Relaxed structures from a DFT study of Sc on Si's site in SiO2 (P3221)

They can include metastable forms and reference structures, such as a clean host or a free molecule. Learned potentials proposed many of the starting structures, and made any amorphous part.

A periodic cell (O96ScSi47, net moment 1 μB), relaxed in HSE06:
144
Lattice="-12.4556 4.3147 0 -2.4911 -12.9442 0 7.4733 4.3147 10.9336" pbc="T T T"
Si -8.669 -6.364 0.022
Si -11.192 -2.103 0.007
Si -13.737 -6.139 0.125
Si -8.557 2.12 0.065
O -4.677 -10.356 0.68
O -2.289 -6.093 0.716
O -12.216 -6.011 0.673
O -4.758 -1.855 0.714
O -9.772 -1.81 0.715
O -7.123 2.329 0.706
O -12.224 2.461 0.671
O -7.268 -6.084 0.762
O -9.765 -6.827 1.11
O -4.776 -6.822 1.106
O -12.264 -2.559 1.123
O -2.259 -2.592 1.076
O -7.268 -2.533 1.092
O -4.619 1.722 1.117
O -9.723 1.818 1.111
O -2.192 -10.828 1.409
Si -1.228 -6.579 1.83
Si -11.191 -6.53 1.801
Si -8.682 -2.265 1.812
Si -3.659 -2.282 1.818
Si -6.036 1.931 1.837
Si -11.177 2.045 1.816
Si -3.709 -10.746 1.912
Si -6.177 -6.553 1.854
O -11.702 -7.904 2.478
O -9.156 -3.618 2.536
O -11.59 0.661 2.509
O -1.685 0.787 2.523
O -6.658 -7.917 2.566
O -1.758 -7.914 2.557
O -4.139 -3.601 2.611
O -6.536 0.586 2.559
O -11.041 -5.404 2.948
O -1.032 -5.423 2.943
O -8.527 -1.088 2.906
O -3.488 -1.079 2.878
O 1.414 -1.098 2.906
O -5.969 3.128 2.896
O -6.016 -5.395 2.962
O -3.751 -9.61 3.058
Si -7.605 -8.669 3.632
Si -0.07 -4.338 3.64
Si -7.577 -0.017 3.642
Si -2.583 0.026 3.62
Si -10.108 4.33 3.615
Si -2.687 -8.579 3.699
Si -10.069 -4.334 3.656
Si -5.106 -4.293 3.704
O -8.678 -7.644 4.262
O -0.976 -3.206 4.333
O -8.507 1.144 4.26
O 1.41 1.098 4.341
O -3.56 -7.455 4.433
O -10.966 -3.243 4.426
O -6.07 -3.192 4.385
O -3.55 1.073 4.376
O -9.105 -5.077 4.71
O 0.888 -5.025 4.741
O -1.584 -0.668 4.677
O -9.162 3.626 4.72
O -1.724 -9.327 4.758
O -6.734 -0.694 4.827
O -4.2 3.599 4.775
O -4.216 -4.974 4.862
Si -8.697 -6.481 5.382
Si -1.11 -2.016 5.416
Si -8.658 2.263 5.418
Si 1.358 -6.366 5.502
Si -6.15 -2.03 5.505
Si -3.706 2.239 5.485
Si 1.274 2.257 5.452
Si -3.716 -6.331 5.572
O -7.213 -6.376 5.978
O 0.307 -1.76 6.137
O -4.688 -1.709 6.091
O -7.238 2.513 6.134
O -2.275 -6.07 6.247
O -9.675 -1.787 6.222
O -2.284 2.514 6.191
O 2.7 2.522 6.155
O 2.748 -2.549 6.541
O -2.18 -2.429 6.531
O -7.261 6.09 6.543
O 0.253 -6.776 6.603
O -4.775 1.765 6.597
O 0.215 1.777 6.569
O -4.757 -6.852 6.688
O -7.151 -2.485 6.698
Si -6.285 -6.799 7.235
Si -3.628 -2.235 7.206
Si -1.171 -6.544 7.316
Si 1.339 -2.258 7.271
Si -6.217 2 7.277
Si -1.198 2.048 7.286
Si 3.785 2.07 7.261
Si -8.612 -2.242 7.357
O -4.124 -3.622 7.802
O -4.237 4.702 7.829
O -6.728 0.623 7.937
O -1.625 -7.933 8.003
O -9.075 -3.646 7.992
O 0.817 -3.609 7.985
O -1.674 0.699 8.012
O 3.312 0.72 7.999
O -6.454 -5.75 8.41
O -3.528 -1.115 8.374
O 1.487 -1.114 8.396
O -1.027 3.213 8.391
O 3.938 3.247 8.352
O -1.043 -5.414 8.458
O 3.912 -5.434 8.516
O -6.142 3.084 8.47
Sc -5.449 -4.262 9.013
Si 2.418 -8.644 9.088
Si -0.088 -4.303 9.129
Si -2.613 -0.021 9.107
Si 2.373 0.025 9.109
Si -7.642 0.064 9.148
Si -5.142 4.197 9.069
Si -0.077 4.297 9.089
O 3.853 -3.093 9.737
O 1.518 -7.509 9.791
O -3.567 1.056 9.83
O 1.398 1.123 9.774
O -6.027 5.357 9.757
O -1.043 5.408 9.782
O -1.025 -3.217 9.856
O -6.426 -2.962 9.971
O 0.845 -5.009 10.24
O -1.667 -0.699 10.223
O -4.196 3.569 10.218
O 0.826 3.631 10.247
O 5.789 3.557 10.211
O 3.279 -0.611 10.282
O -6.723 -0.421 10.385
O -4.088 -5.017 10.455
Si 1.384 -6.367 10.916
Si 3.76 -2.007 10.93
Si 1.292 2.242 10.93
Si 6.281 2.184 10.884

A periodic cell (O96ScSi47, charge -1), relaxed in HSE06:
144
Lattice="-12.4556 4.3147 0 -2.4911 -12.9442 0 7.4733 4.3147 10.9336" pbc="T T T"
Si -13.66 -6.368 0.006
Si -6.251 -10.473 0.058
Si -1.159 -2.098 0.067
O -4.749 -10.329 0.662
O -2.287 -6.154 0.696
O -12.255 -6.08 0.741
O -7.279 -6.103 0.723
O -4.691 -1.899 0.679
O -9.719 -1.849 0.694
O -12.122 2.346 0.68
O -7.182 2.605 0.672
O -2.287 -11.134 1.107
O -9.766 -6.832 1.09
O -4.787 -6.849 1.123
O -7.211 -2.569 1.075
O -12.23 -2.522 1.098
O -9.616 1.727 1.106
O -2.178 -2.658 1.212
O -4.69 2.052 1.323
Si -3.722 -10.846 1.786
Si -6.208 -6.581 1.833
Si -1.198 -6.577 1.805
Si -11.168 -6.549 1.835
Si -8.622 -2.277 1.802
Si -3.626 -2.323 1.822
Si -11.057 1.947 1.795
Si -6.187 2.176 1.867
O -1.659 -7.933 2.536
O -4.142 -3.664 2.549
O -11.53 0.596 2.536
O -1.728 0.749 2.511
O -6.677 0.774 2.479
O -11.647 -7.909 2.553
O -6.717 -7.928 2.554
O -9.107 -3.604 2.576
O -3.569 -9.696 2.916
O -10.999 -5.382 2.932
O -1.067 -5.401 2.898
O 1.503 -1.19 2.885
O -8.469 -1.086 2.88
O -3.534 -1.121 2.904
O -6.037 -5.433 2.957
O -6.193 3.298 3.029
Si -2.59 -8.647 3.64
Si -0.112 -4.32 3.613
Si -7.551 0.023 3.601
Si -2.626 0.003 3.616
Si -10.097 4.267 3.616
Si -7.647 -8.603 3.69
Si -10.072 -4.292 3.676
Si -5.078 -4.347 3.663
O -1.038 -3.173 4.265
O 1.297 0.977 4.263
O -3.482 -7.554 4.415
O -8.54 -7.49 4.418
O -11.018 -3.187 4.369
O -5.994 -3.226 4.363
O -8.499 1.073 4.375
O -3.574 1.071 4.363
O -6.526 -0.664 4.635
O -1.642 -9.403 4.699
O -1.672 -0.683 4.73
O -9.167 3.594 4.75
O -9.172 -5 4.805
O -4.137 -5.043 4.775
O 0.745 -5.001 4.783
O -4.198 3.598 4.756
Si -1.174 -2.051 5.417
Si -6.091 -2.004 5.414
Si 1.276 2.145 5.378
Si -3.64 -6.386 5.514
Si -8.692 -6.347 5.545
Si 1.333 -6.326 5.478
Si -8.668 2.244 5.475
Si -3.704 2.239 5.465
O 2.754 2.269 5.973
O -4.663 -1.764 6.122
O 0.249 -1.806 6.13
O -9.67 -1.646 6.059
O -7.245 -6.094 6.209
O -2.228 -6.103 6.241
O -7.254 2.533 6.189
O -2.281 2.514 6.174
O -2.22 -2.54 6.548
O -7.165 -2.354 6.537
O 0.217 1.764 6.534
O -4.743 -6.84 6.601
O 0.303 -6.775 6.642
O 2.715 -2.541 6.586
O -4.769 1.78 6.585
O -7.248 6.093 6.657
Si -8.641 -2.227 7.183
Si 3.692 1.874 7.24
Si -6.168 -6.564 7.307
Si -1.129 -6.552 7.348
Si -3.636 -2.253 7.265
Si 1.276 -2.308 7.272
Si -6.185 2.061 7.301
Si -1.182 2.065 7.268
O -9.131 -3.628 7.694
O 3.245 0.418 7.819
O 0.769 -3.681 7.943
O -1.588 -7.954 7.99
O -4.154 -3.6 7.982
O -6.684 0.703 8.001
O -1.656 0.716 8.008
O -4.159 5.02 8.019
O -6.015 -5.401 8.408
O 3.911 -5.435 8.375
O -3.495 -1.103 8.388
O 3.537 2.922 8.401
O -6.017 3.208 8.417
O -1.002 3.232 8.364
O -1.057 -5.42 8.5
O 1.351 -1.214 8.455
Sc 2.182 -8.626 9.098
Si -5.075 -4.305 9.109
Si -0.155 -4.246 9.145
Si 2.353 -0.1 9.058
Si -7.62 -0.03 9.095
Si -2.607 0.028 9.111
Si -5.104 4.328 9.131
Si -0.033 4.294 9.097
O -1.123 -3.082 9.719
O 1.098 -7.211 9.833
O 3.886 -3.268 9.828
O -5.999 -3.214 9.839
O 1.46 1.045 9.761
O -3.58 1.126 9.776
O -6.065 5.399 9.831
O -0.952 5.414 9.802
O -4.143 -5.025 10.211
O -6.66 -0.704 10.204
O 3.294 -0.747 10.2
O -4.149 3.638 10.242
O 0.862 3.564 10.218
O -1.705 -0.613 10.285
O 0.741 -4.716 10.402
O 5.828 3.614 10.48
Si 3.759 -2.102 10.93
Si -1.223 -2.013 10.924
Si 1.356 2.188 10.894
Si -3.68 2.258 10.924
Si -1.119 6.571 10.91

A periodic cell (O96ScSi47, net moment 1 μB), relaxed in DD-r2SCAN (41.7% exact exchange):
144
Lattice="-12.2604 4.2471 0 -2.4521 -12.7414 0 7.3562 4.2471 10.7833" pbc="T T T"
Si -8.527 -6.241 0.021
Si -3.641 -6.191 0.002
Si -11.004 -2.047 0.008
Si -6.071 -2.008 0.002
Si -13.512 -6.005 0.131
Si -8.411 2.119 0.067
O -4.564 -10.182 0.646
O -11.99 -5.901 0.642
O -11.981 2.419 0.627
O -7.111 -5.988 0.71
O -2.21 -5.976 0.68
O -9.57 -1.785 0.67
O -4.635 -1.806 0.666
O -6.97 2.324 0.66
O -9.576 -6.718 1.131
O -4.654 -6.711 1.13
O -2.176 -2.553 1.096
O -12.03 -2.516 1.145
O -7.102 -2.491 1.123
O -4.51 1.701 1.138
O -9.518 1.797 1.141
O -2.12 -10.653 1.42
Si -6.071 -6.472 1.827
Si -1.198 -6.489 1.811
Si -11.01 -6.446 1.783
Si -8.532 -2.257 1.792
Si -3.588 -2.265 1.793
Si -5.939 1.886 1.813
Si -10.981 1.987 1.793
Si -3.638 -10.597 1.885
O -11.551 -7.82 2.405
O -11.423 0.604 2.442
O -1.67 0.733 2.444
O -6.578 -7.838 2.485
O -1.758 -7.822 2.488
O -9.032 -3.616 2.459
O -4.109 -3.583 2.53
O -6.477 0.54 2.478
O -8.423 -1.123 2.918
O -3.45 -1.102 2.884
O 1.364 -1.123 2.91
O -5.905 3.036 2.908
O -3.711 -9.502 3.05
O -10.895 -5.362 2.957
O -1.037 -5.373 2.952
O -5.958 -5.35 2.96
Si -7.512 -8.533 3.583
Si -9.934 -4.266 3.61
Si -0.089 -4.264 3.596
Si -7.487 -0.022 3.596
Si -2.561 0.031 3.569
Si -9.976 4.258 3.57
Si -2.67 -8.444 3.65
Si -5.056 -4.228 3.652
O -8.559 -7.478 4.172
O -0.979 -3.102 4.232
O -8.399 1.152 4.181
O -3.537 -7.304 4.338
O -10.811 -3.139 4.322
O -5.998 -3.108 4.303
O -3.515 1.106 4.27
O 1.364 1.114 4.259
O -1.712 -9.139 4.73
O -8.982 -4.951 4.695
O 0.853 -4.893 4.727
O -1.574 -0.601 4.657
O -9.028 3.606 4.686
O -4.153 3.59 4.747
O -4.165 -4.859 4.819
O -6.637 -0.642 4.793
Si -8.543 -6.356 5.314
Si -1.068 -1.95 5.341
Si -8.503 2.248 5.348
Si 1.357 -6.238 5.43
Si -6.03 -1.971 5.434
Si -3.629 2.231 5.408
Si 1.273 2.247 5.384
Si -3.644 -6.209 5.494
O -7.054 -6.274 5.867
O -4.558 -1.673 5.97
O 0.362 -1.723 6.013
O -7.069 2.474 6.015
O 2.713 2.49 6.034
O -2.19 -5.978 6.119
O -9.468 -1.755 6.103
O -2.196 2.484 6.067
O 2.76 -2.5 6.499
O -2.083 -2.383 6.483
O -4.647 1.731 6.539
O 0.266 1.762 6.529
O -7.093 5.987 6.495
O -4.64 -6.745 6.629
O 0.302 -6.676 6.552
O -6.979 -2.44 6.655
Si -6.169 -6.718 7.133
Si -3.546 -2.224 7.102
Si -1.136 -6.465 7.214
Si 1.335 -2.236 7.176
Si -6.095 1.95 7.176
Si -1.166 2.003 7.19
Si 3.745 2.019 7.164
Si -8.454 -2.211 7.263
O -4.056 -3.61 7.64
O -4.179 4.59 7.698
O 0.785 -3.584 7.843
O -6.63 0.583 7.806
O -1.619 -7.85 7.857
O -8.935 -3.609 7.865
O -1.672 0.652 7.863
O 3.238 0.674 7.857
O -6.379 -5.701 8.313
O -3.497 -1.142 8.294
O 1.432 -1.124 8.323
O -1.045 3.133 8.321
O 3.863 3.167 8.272
O -1.046 -5.367 8.374
O 3.829 -5.359 8.428
O -6.056 3.004 8.381
Sc -5.422 -4.162 8.833
Si -5.079 4.135 8.947
Si 2.365 -8.501 8.97
Si -0.113 -4.231 9.002
Si -2.602 -0.019 8.98
Si 2.308 0.033 8.988
Si -7.54 0.078 9.028
Si -0.105 4.238 8.969
O 1.474 -7.351 9.63
O 3.777 -2.997 9.577
O 1.353 1.156 9.61
O -5.962 5.303 9.59
O -1.044 5.382 9.614
O -1.043 -3.128 9.682
O -3.542 1.081 9.656
O -6.355 -2.859 9.815
O 0.809 -4.886 10.135
O -1.666 -0.643 10.12
O 5.689 3.54 10.109
O -4.145 3.558 10.115
O 0.783 3.623 10.149
O 3.203 -0.556 10.177
O -4.022 -4.873 10.307
O -6.634 -0.361 10.277
Si 6.201 2.167 10.735
Si 1.371 -6.239 10.771

A periodic cell (O96ScSi47, charge -1), relaxed in DD-r2SCAN (41.7% exact exchange):
144
Lattice="-12.2604 4.2471 0 -2.4521 -12.7414 0 7.3562 4.2471 10.7833" pbc="T T T"
Si -3.642 -6.294 0.001
Si -13.439 -6.247 0.009
Si -8.547 -6.2 0
Si -10.968 -1.992 -0.001
Si -6.144 -10.282 0.064
Si -1.121 -2.023 0.074
O -4.638 -10.162 0.627
O -4.572 -1.87 0.642
O -11.883 2.331 0.641
O -7.027 2.567 0.642
O -2.204 -6.06 0.656
O -12.016 -5.989 0.691
O -7.12 -5.986 0.687
O -9.522 -1.796 0.652
O -2.212 -10.955 1.136
O -9.564 -6.724 1.122
O -4.67 -6.74 1.146
O -11.989 -2.48 1.131
O -7.056 -2.529 1.099
O -9.423 1.707 1.145
O -2.093 -2.608 1.228
O -4.576 2.017 1.338
Si -3.658 -10.695 1.77
Si -10.983 -6.47 1.813
Si -6.1 -6.49 1.815
Si -1.166 -6.499 1.789
Si -8.477 -2.256 1.78
Si -3.55 -2.308 1.801
Si -10.876 1.9 1.783
Si -6.074 2.119 1.848
O -6.581 0.718 2.415
O -1.651 -7.86 2.465
O -11.491 -7.831 2.479
O -6.639 -7.832 2.492
O -4.083 -3.653 2.481
O -9.002 -3.583 2.498
O -11.388 0.549 2.466
O -1.725 0.703 2.457
O -3.547 -9.578 2.92
O -1.079 -5.364 2.913
O -10.865 -5.336 2.933
O 1.445 -1.211 2.904
O -8.355 -1.106 2.888
O -3.501 -1.143 2.907
O -5.964 -5.377 2.96
O -6.112 3.205 3.025
Si -7.554 -8.464 3.646
Si -2.58 -8.506 3.596
Si -5.02 -4.267 3.617
Si -0.139 -4.255 3.574
Si -9.947 -4.224 3.625
Si -7.457 0.03 3.56
Si -2.612 0.002 3.581
Si -9.969 4.204 3.575
O -1.05 -3.095 4.192
O 1.257 1.015 4.178
O -3.452 -7.374 4.307
O -8.441 -7.338 4.33
O -10.873 -3.099 4.284
O -5.919 -3.113 4.252
O -8.394 1.11 4.272
O -3.551 1.086 4.288
O -6.455 -0.595 4.636
O -1.651 -9.206 4.691
O -1.666 -0.637 4.71
O -9.049 3.589 4.731
O -4.149 3.586 4.733
O -9.047 -4.88 4.766
O -4.102 -4.905 4.764
O 0.727 -4.876 4.757
Si -5.982 -1.944 5.346
Si 1.266 2.142 5.317
Si -3.573 -6.253 5.442
Si 1.326 -6.202 5.411
Si -1.144 -2.001 5.357
Si -8.521 2.239 5.404
Si -3.633 2.231 5.402
Si -8.549 -6.221 5.473
O 2.749 2.25 5.87
O 0.291 -1.778 6.022
O -4.544 -1.734 6.012
O -9.473 -1.627 5.954
O -7.092 -5.996 6.092
O -2.151 -5.996 6.125
O -7.095 2.503 6.073
O -2.194 2.479 6.056
O -4.626 -6.739 6.546
O -2.141 -2.497 6.511
O 2.719 -2.507 6.534
O -7.003 -2.336 6.49
O 0.263 1.729 6.494
O 0.339 -6.66 6.591
O -4.646 1.769 6.552
O -7.1 6.004 6.603
Si -8.486 -2.225 7.09
Si 3.643 1.831 7.145
Si -6.061 -6.487 7.209
Si 1.274 -2.292 7.18
Si -3.571 -2.237 7.178
Si -6.08 2.017 7.213
Si -1.15 2.011 7.178
Si -1.1 -6.455 7.256
O -8.995 -3.62 7.556
O 3.178 0.382 7.691
O 0.746 -3.656 7.818
O -4.112 -3.583 7.848
O -1.587 -7.85 7.86
O -6.604 0.657 7.858
O -1.659 0.665 7.868
O -4.12 4.895 7.871
O -5.942 -5.364 8.337
O 3.833 -5.398 8.297
O -3.479 -1.118 8.32
O 3.452 2.843 8.317
O -1.009 3.147 8.294
O -1.072 -5.349 8.417
O 1.318 -1.226 8.374
O -5.967 3.131 8.353
Si 2.297 -0.093 8.94
Sc 2.122 -8.485 8.982
Si -5.026 -4.24 8.993
Si -0.174 -4.172 9.029
Si -7.528 -0.03 8.973
Si -2.599 0.032 8.994
Si -0.057 4.232 8.983
Si -5.057 4.269 9.012
O -1.122 -2.994 9.567
O 1.407 1.058 9.602
O -3.547 1.156 9.618
O -0.968 5.364 9.65
O 1.049 -7.052 9.678
O 3.795 -3.178 9.659
O -5.942 -3.128 9.67
O -5.987 5.381 9.663
O -4.103 -4.904 10.12
O 3.23 -0.691 10.098
O -6.579 -0.649 10.105
O 0.836 3.548 10.117
O -4.117 3.627 10.146
O -1.707 -0.564 10.183
O 0.712 -4.601 10.293
O 5.726 3.618 10.391
Si 1.349 2.174 10.749
Si -1.093 6.492 10.774

A periodic cell (O96ScSi47, charge -1), relaxed in r2SCAN:
144
Lattice="-12.2978 4.2601 0 -2.4596 -12.7802 0 7.3787 4.2601 10.8319" pbc="T T T"
Si -13.474 -6.256 0.005
Si -3.644 -6.298 0
Si -8.565 -6.213 0.002
Si -10.995 -1.988 -0.001
Si -6.155 -10.319 0.058
Si -1.116 -2.013 0.073
O -4.628 -10.194 0.606
O -2.18 -6.064 0.637
O -4.561 -1.861 0.623
O -9.525 -1.783 0.633
O -11.892 2.347 0.62
O -7.022 2.581 0.623
O -12.023 -6.001 0.661
O -7.114 -5.988 0.669
O -7.053 -2.544 1.129
O -2.19 -10.998 1.164
O -9.564 -6.758 1.152
O -4.656 -6.766 1.173
O -2.075 -2.621 1.249
O -11.996 -2.5 1.16
O -9.427 1.712 1.183
O -4.564 1.999 1.356
Si -3.662 -10.741 1.777
Si -11.013 -6.504 1.816
Si -6.111 -6.515 1.823
Si -1.161 -6.53 1.798
Si -8.5 -2.271 1.788
Si -3.555 -2.321 1.808
Si -10.907 1.9 1.798
Si -6.083 2.106 1.851
O -6.603 0.686 2.401
O -11.536 -7.887 2.461
O -6.661 -7.88 2.482
O -1.661 -7.914 2.452
O -4.099 -3.69 2.468
O -9.04 -3.626 2.478
O -11.427 0.525 2.461
O -1.727 0.674 2.451
O -3.533 -1.163 2.943
O 1.413 -1.228 2.947
O -8.405 -1.131 2.93
O -3.583 -9.625 2.953
O -10.927 -5.374 2.966
O -6.005 -5.407 2.998
O -1.099 -5.402 2.953
O -6.142 3.189 3.052
Si -2.605 -8.529 3.61
Si -5.049 -4.274 3.632
Si -0.147 -4.271 3.597
Si -9.992 -4.24 3.635
Si -7.492 0.029 3.576
Si -2.629 0.001 3.601
Si -10.016 4.22 3.592
Si -7.587 -8.492 3.659
O -5.963 -3.098 4.245
O -1.072 -3.093 4.198
O 1.244 1.046 4.181
O -3.493 -7.37 4.291
O -8.494 -7.348 4.322
O -10.93 -3.094 4.277
O -8.445 1.133 4.265
O -3.583 1.107 4.288
O -1.669 -9.199 4.741
O -6.481 -0.563 4.687
O -9.076 -4.869 4.8
O -4.124 -4.885 4.811
O 0.732 -4.865 4.806
O -1.674 -0.615 4.758
O -9.083 3.629 4.771
O -4.163 3.627 4.777
Si 1.277 2.168 5.346
Si 1.337 -6.219 5.436
Si -1.14 -2 5.388
Si -5.995 -1.938 5.372
Si -3.637 2.249 5.428
Si -8.542 2.257 5.425
Si -3.582 -6.259 5.461
Si -8.571 -6.233 5.492
O 2.783 2.282 5.88
O 0.32 -1.772 6.033
O -4.528 -1.731 6.013
O -9.476 -1.637 5.967
O -7.089 -6.009 6.092
O -2.132 -6.005 6.121
O -7.089 2.523 6.074
O -2.172 2.497 6.062
O -6.992 -2.353 6.549
O -4.615 -6.772 6.594
O 0.362 -6.701 6.637
O -2.12 -2.516 6.569
O 2.756 -2.527 6.584
O 0.294 1.728 6.552
O -4.633 1.769 6.607
O -7.099 6.015 6.65
Si -8.501 -2.25 7.128
Si -6.076 -6.52 7.238
Si -3.578 -2.256 7.211
Si 1.289 -2.307 7.215
Si 3.661 1.84 7.179
Si -6.094 2.016 7.244
Si -1.147 2.006 7.213
Si -1.102 -6.486 7.284
O -9.008 -3.668 7.581
O 3.185 0.372 7.711
O 0.751 -3.692 7.838
O -1.608 -7.898 7.874
O -4.131 -3.625 7.86
O -6.63 0.632 7.867
O -1.669 0.633 7.879
O -4.14 4.877 7.88
O -5.984 -5.404 8.397
O 3.823 -5.435 8.358
O 1.31 -1.243 8.432
O -3.52 -1.139 8.38
O 3.45 2.849 8.371
O -6.015 3.125 8.414
O -1.041 3.135 8.361
O -1.098 -5.377 8.464
Sc 2.131 -8.513 9.025
Si -5.057 -4.256 9.032
Si 2.295 -0.086 8.982
Si -7.563 -0.029 9.012
Si -2.62 0.028 9.034
Si -0.077 4.247 9.028
Si -0.181 -4.19 9.068
Si -5.088 4.284 9.051
O -1.14 -2.995 9.596
O 1.384 1.079 9.628
O -3.576 1.176 9.641
O 1.036 -7.073 9.7
O 3.786 -3.166 9.679
O -5.99 -3.121 9.685
O -6.025 5.423 9.683
O -1.004 5.398 9.677
O -4.123 -4.888 10.191
O 3.241 -0.657 10.166
O -6.603 -0.62 10.172
O -1.718 -0.546 10.246
O 0.832 3.591 10.186
O -4.139 3.664 10.212
O 0.714 -4.604 10.351
O 5.75 3.665 10.46
Si 1.357 2.194 10.798
Si -1.095 6.524 10.828

A periodic cell (O96ScSi47, net moment 1 μB), relaxed in HSEsol:
144
Lattice="-12.3311 4.2716 0 -2.4662 -12.8149 0 7.3987 4.2716 10.8366" pbc="T T T"
Si -8.572 -6.279 0.021
Si -11.065 -2.059 0.006
Si -6.105 -2.027 0
Si -13.593 -6.054 0.123
Si -8.452 2.145 0.05
O -12.063 -5.944 0.634
O -12.056 2.447 0.626
O -4.59 -10.249 0.651
O -7.152 -6.019 0.719
O -2.226 -6.012 0.679
O -9.631 -1.784 0.68
O -4.665 -1.82 0.674
O -7.006 2.335 0.661
O -9.632 -6.756 1.131
O -4.683 -6.758 1.131
O -2.191 -2.567 1.101
O -12.102 -2.535 1.141
O -7.149 -2.508 1.122
O -4.535 1.706 1.148
O -9.577 1.823 1.132
O -2.132 -10.721 1.424
Si -11.073 -6.477 1.784
Si -6.104 -6.507 1.836
Si -1.204 -6.521 1.813
Si -8.581 -2.262 1.801
Si -3.608 -2.273 1.804
Si -5.971 1.901 1.822
Si -11.048 2.017 1.795
Si -3.656 -10.656 1.898
O -11.603 -7.857 2.424
O -6.609 -7.878 2.505
O -1.758 -7.858 2.505
O -9.077 -3.629 2.473
O -6.502 0.547 2.494
O -11.477 0.625 2.452
O -1.666 0.742 2.475
O -4.117 -3.599 2.553
O -1.038 -5.388 2.948
O -8.463 -1.121 2.931
O -3.47 -1.097 2.893
O 1.372 -1.111 2.914
O -5.94 3.062 2.917
O -10.963 -5.377 2.954
O -5.982 -5.375 2.971
O -3.73 -9.544 3.059
Si -7.552 -8.58 3.602
Si -9.991 -4.287 3.621
Si -0.082 -4.281 3.605
Si -7.516 -0.021 3.615
Si -2.573 0.032 3.594
Si -10.025 4.289 3.586
Si -2.679 -8.487 3.668
Si -5.076 -4.25 3.671
O -8.613 -7.529 4.195
O -8.44 1.153 4.205
O -10.876 -3.161 4.342
O -6.035 -3.131 4.318
O -0.986 -3.125 4.251
O -3.538 1.106 4.3
O 1.374 1.119 4.28
O -3.554 -7.346 4.364
O -1.716 -9.191 4.75
O -9.037 -4.985 4.708
O 0.864 -4.921 4.737
O -1.592 -0.616 4.691
O -9.078 3.622 4.705
O -4.187 -4.884 4.85
O -6.657 -0.647 4.814
O -4.174 3.609 4.769
Si -8.6 -6.394 5.338
Si -1.087 -1.976 5.374
Si -3.655 2.243 5.437
Si -8.556 2.257 5.374
Si 1.277 2.259 5.408
Si 1.357 -6.274 5.451
Si -3.672 -6.246 5.526
Si -6.074 -1.995 5.46
O -7.103 -6.302 5.893
O -4.599 -1.712 6.022
O -9.539 -1.756 6.137
O 0.346 -1.738 6.055
O -7.12 2.496 6.052
O -2.217 2.503 6.103
O 2.721 2.509 6.067
O -2.216 -6.002 6.162
O 2.765 -2.52 6.522
O -2.112 -2.427 6.514
O -7.143 6.022 6.524
O 0.29 -6.714 6.571
O -4.682 1.741 6.571
O 0.26 1.769 6.552
O -4.678 -6.782 6.661
O -7.044 -2.46 6.67
Si -6.215 -6.74 7.168
Si -3.571 -2.246 7.156
Si 1.339 -2.25 7.212
Si -6.136 1.967 7.214
Si -1.174 2.018 7.224
Si 3.761 2.034 7.199
Si -1.147 -6.497 7.251
Si -8.516 -2.224 7.295
O -4.081 -3.636 7.729
O -4.204 4.63 7.737
O -6.667 0.588 7.844
O -1.622 -7.892 7.897
O -8.999 -3.63 7.898
O 0.8 -3.608 7.888
O -1.672 0.656 7.901
O 3.261 0.677 7.895
O -6.425 -5.71 8.35
O -3.508 -1.144 8.337
O 3.877 3.187 8.314
O -1.047 -5.394 8.417
O 1.442 -1.128 8.36
O -6.093 3.029 8.423
O -1.045 3.153 8.359
O 3.85 -5.391 8.467
Sc -5.429 -4.221 8.94
Si 2.375 -8.551 9.013
Si -2.603 -0.018 9.025
Si 2.327 0.029 9.031
Si -5.105 4.162 8.99
Si -0.096 4.26 9.013
Si -0.104 -4.259 9.051
Si -7.58 0.072 9.069
O 3.797 -3.026 9.624
O -5.996 5.331 9.641
O 1.475 -7.4 9.68
O -1.042 -3.151 9.733
O -3.552 1.083 9.706
O 1.363 1.151 9.659
O -1.048 5.399 9.665
O -6.397 -2.892 9.856
O 0.822 -4.918 10.19
O -1.659 -0.647 10.166
O 3.229 -0.567 10.223
O -4.162 3.577 10.158
O 0.802 3.638 10.192
O 5.721 3.561 10.154
O -6.667 -0.373 10.321
O -4.053 -4.916 10.364
Si 1.379 -6.282 10.828
Si 3.735 -1.964 10.835
Si 6.232 2.181 10.786
